Relaxed surfaces of Li2Si3O7 (Cmc21)

Miller indices refer to the conventional cell with roughly a = 19.5 Å, b = 5.9 Å, c = 4.8 Å. A slab's termination, or an adsorbate's site, needn't be the most stable one. Unless it was free, the lattice is the bulk crystal's, which may come from another functional.

A (100) slab (8 Li, 28 O and 12 Si atoms), relaxed in r2SCAN:
48
Lattice="4.7967 0 0 0 5.8412 0 0 0 32.5955" pbc="T T F"
Li 2.468 0.789 7.356
Li 0.069 5.053 7.356
O 0.659 0.901 7.534
O 3.057 4.94 7.534
O 3.324 2.365 8.095
O 0.926 3.476 8.095
Si 0.117 2.07 8.428
Si 2.515 3.771 8.428
O 0.268 1.873 10.031
O 2.666 3.969 10.031
O 3.079 0.515 11.095
O 0.681 5.326 11.095
Si 4.649 0.874 11.219
Si 2.251 4.967 11.219
O 0.184 1.539 12.642
O 2.583 4.302 12.642
Si 4.682 2.033 14.148
Si 2.283 3.808 14.148
O 3.072 2.36 14.305
O 0.674 3.481 14.305
O 0.325 1.034 15.301
O 2.724 4.808 15.301
Li 2.279 0.88 15.55
Li 4.677 4.962 15.55
Li 4.677 2.041 17.045
Li 2.279 3.8 17.045
O 2.724 1.887 17.295
O 0.325 3.954 17.295
O 0.674 0.561 18.291
O 3.072 5.281 18.291
Si 2.283 0.887 18.447
Si 4.682 4.954 18.447
O 2.583 1.381 19.954
O 0.184 4.46 19.954
Si 2.251 2.047 21.376
Si 4.649 3.794 21.376
O 0.681 2.406 21.501
O 3.079 3.435 21.501
O 2.666 1.048 22.564
O 0.268 4.793 22.564
Si 2.515 0.85 24.167
Si 0.117 4.991 24.167
O 0.926 0.556 24.5
O 3.324 5.285 24.5
O 3.057 2.02 25.061
O 0.659 3.821 25.061
Li 0.069 2.132 25.24
Li 2.468 3.709 25.24
